Relaxed structures from a DFT study of these cases:
- Cu (Fm-3m)
- pseudomorphic Cu on W(100)

They can include metastable forms and reference structures, such as a clean host or a free molecule. Learned potentials proposed many of the starting structures, and made any amorphous part.

Whole layers (CuW10, net moment 1.1 μB), relaxed in r2SCAN+rVV10 with the first 2 atoms held:
11
Lattice="3.1616 0 0 0 3.1616 0 0 0 36.2" pbc="T T F"
W 0 0 2
W 1.581 1.581 3.581
W 0 0 5.15
W 1.581 1.581 6.737
W 0 0 8.305
W 1.581 1.581 9.896
W 0 0 11.467
W 1.581 1.581 13.05
W 0 0 14.632
W 1.581 1.581 16.143
Cu 0 0 17.475

Whole layers (CuW10), relaxed in PBEsol with the first 2 atoms held:
11
Lattice="3.1545 0 0 0 3.1545 0 0 0 36.1185" pbc="T T F"
W 0 0 1.996
W 1.577 1.577 3.573
W 0 0 5.134
W 1.577 1.577 6.72
W 0 0 8.285
W 1.577 1.577 9.872
W 0 0 11.439
W 1.577 1.577 13.021
W 0 0 14.596
W 1.577 1.577 16.103
Cu 0 0 17.44

Whole layers (CuW10), relaxed in rev-vdW-DF2 with the first 2 atoms held:
11
Lattice="3.172 0 0 0 3.172 0 0 0 36.3191" pbc="T T F"
W 0 0 2.007
W 1.586 1.586 3.593
W 0 0 5.165
W 1.586 1.586 6.758
W 0 0 8.332
W 1.586 1.586 9.927
W 0 0 11.504
W 1.586 1.586 13.092
W 0 0 14.678
W 1.586 1.586 16.19
Cu 0 0 17.573

Whole layers (CuW10), relaxed in RPBE with the first 2 atoms held:
11
Lattice="3.1975 0 0 0 3.1975 0 0 0 36.6112" pbc="T T F"
W 0 0 2.023
W 1.599 1.599 3.621
W 0 0 5.209
W 1.599 1.599 6.813
W 0 0 8.399
W 1.599 1.599 10.007
W 0 0 11.597
W 1.599 1.599 13.195
W 0 0 14.797
W 1.599 1.599 16.319
Cu 0 0 17.74

Whole layers (Cu2W10, net moment 0.8 μB), relaxed in r2SCAN+rVV10 with the first 2 atoms held:
12
Lattice="3.1616 0 0 0 3.1616 0 0 0 36.2" pbc="T T F"
W 0 0 2
W 1.581 1.581 3.581
W 0 0 5.151
W 1.581 1.581 6.737
W 0 0 8.307
W 1.581 1.581 9.899
W 0 0 11.472
W 1.581 1.581 13.053
W 0 0 14.641
W 1.581 1.581 16.149
Cu 0 0 17.583
Cu 1.581 1.581 18.653

Whole layers (Cu2W10), relaxed in PBEsol with the first 2 atoms held:
12
Lattice="3.1545 0 0 0 3.1545 0 0 0 36.1185" pbc="T T F"
W 0 0 1.996
W 1.577 1.577 3.573
W 0 0 5.135
W 1.577 1.577 6.719
W 0 0 8.286
W 1.577 1.577 9.871
W 0 0 11.441
W 1.577 1.577 13.021
W 0 0 14.603
W 1.577 1.577 16.107
Cu 0 0 17.543
Cu 1.577 1.577 18.611

Whole layers (Cu2W10), relaxed in rev-vdW-DF2 with the first 2 atoms held:
12
Lattice="3.172 0 0 0 3.172 0 0 0 36.3191" pbc="T T F"
W 0 0 2.007
W 1.586 1.586 3.593
W 0 0 5.166
W 1.586 1.586 6.757
W 0 0 8.333
W 1.586 1.586 9.925
W 0 0 11.505
W 1.586 1.586 13.091
W 0 0 14.685
W 1.586 1.586 16.191
Cu 0 0 17.65
Cu 1.586 1.586 18.742

Whole layers (Cu2W10), relaxed in RPBE with the first 2 atoms held:
12
Lattice="3.1975 0 0 0 3.1975 0 0 0 36.6112" pbc="T T F"
W 0 0 2.023
W 1.599 1.599 3.621
W 0 0 5.209
W 1.599 1.599 6.812
W 0 0 8.399
W 1.599 1.599 10.006
W 0 0 11.597
W 1.599 1.599 13.194
W 0 0 14.803
W 1.599 1.599 16.322
Cu 0 0 17.792
Cu 1.599 1.599 18.918

Whole layers (Cu3W10, net moment 0.8 μB), relaxed in r2SCAN+rVV10 with the first 2 atoms held:
13
Lattice="3.1616 0 0 0 3.1616 0 0 0 36.2" pbc="T T F"
W 0 0 2
W 1.581 1.581 3.581
W 0 0 5.151
W 1.581 1.581 6.737
W 0 0 8.308
W 1.581 1.581 9.897
W 0 0 11.471
W 1.581 1.581 13.051
W 0 0 14.64
W 1.581 1.581 16.135
Cu 0 0 17.538
Cu 1.581 1.581 18.813
Cu 0 0 19.924

Whole layers (Cu3W10), relaxed in PBEsol with the first 2 atoms held:
13
Lattice="3.1545 0 0 0 3.1545 0 0 0 36.1185" pbc="T T F"
W 0 0 1.996
W 1.577 1.577 3.573
W 0 0 5.135
W 1.577 1.577 6.72
W 0 0 8.287
W 1.577 1.577 9.869
W 0 0 11.441
W 1.577 1.577 13.02
W 0 0 14.602
W 1.577 1.577 16.093
Cu 0 0 17.497
Cu 1.577 1.577 18.768
Cu 0 0 19.883

Whole layers (Cu3W10), relaxed in rev-vdW-DF2 with the first 2 atoms held:
13
Lattice="3.172 0 0 0 3.172 0 0 0 36.3191" pbc="T T F"
W 0 0 2.007
W 1.586 1.586 3.593
W 0 0 5.165
W 1.586 1.586 6.758
W 0 0 8.333
W 1.586 1.586 9.923
W 0 0 11.504
W 1.586 1.586 13.09
W 0 0 14.684
W 1.586 1.586 16.18
Cu 0 0 17.608
Cu 1.586 1.586 18.89
Cu 0 0 20.042

Whole layers (Cu3W10), relaxed in RPBE with the first 2 atoms held:
13
Lattice="3.1975 0 0 0 3.1975 0 0 0 36.6112" pbc="T T F"
W 0 0 2.023
W 1.599 1.599 3.621
W 0 0 5.209
W 1.599 1.599 6.813
W 0 0 8.4
W 1.599 1.599 10.005
W 0 0 11.597
W 1.599 1.599 13.195
W 0 0 14.803
W 1.599 1.599 16.309
Cu 0 0 17.769
Cu 1.599 1.599 19.072
Cu 0 0 20.271

Whole layers (CuW10, net moment 1.1 μB), relaxed in r2SCAN+rVV10 with the first 2 atoms held:
11
Lattice="3.1616 0 0 0 3.1616 0 0 0 36.2" pbc="T T F"
W 0 0 2
W 1.581 1.581 3.581
W 0 0 5.152
W 1.581 1.581 6.737
W 0 0 8.309
W 1.581 1.581 9.891
W 0 0 11.455
W 1.581 1.581 13.056
W 0 0 14.622
Cu 1.581 1.581 15.955
W 0 0 17.148

Whole layers (CuW10), relaxed in PBEsol with the first 2 atoms held:
11
Lattice="3.1545 0 0 0 3.1545 0 0 0 36.1185" pbc="T T F"
W 0 0 1.996
W 1.577 1.577 3.573
W 0 0 5.136
W 1.577 1.577 6.719
W 0 0 8.289
W 1.577 1.577 9.868
W 0 0 11.43
W 1.577 1.577 13.023
W 0 0 14.591
Cu 1.577 1.577 15.925
W 0 0 17.12

Whole layers (CuW10), relaxed in rev-vdW-DF2 with the first 2 atoms held:
11
Lattice="3.172 0 0 0 3.172 0 0 0 36.3191" pbc="T T F"
W 0 0 2.007
W 1.586 1.586 3.593
W 0 0 5.166
W 1.586 1.586 6.757
W 0 0 8.336
W 1.586 1.586 9.923
W 0 0 11.493
W 1.586 1.586 13.097
W 0 0 14.67
Cu 1.586 1.586 16.016
W 0 0 17.22

Whole layers (CuW10), relaxed in RPBE with the first 2 atoms held:
11
Lattice="3.1975 0 0 0 3.1975 0 0 0 36.6112" pbc="T T F"
W 0 0 2.023
W 1.599 1.599 3.621
W 0 0 5.211
W 1.599 1.599 6.812
W 0 0 8.403
W 1.599 1.599 10.002
W 0 0 11.585
W 1.599 1.599 13.203
W 0 0 14.79
Cu 1.599 1.599 16.152
W 0 0 17.359
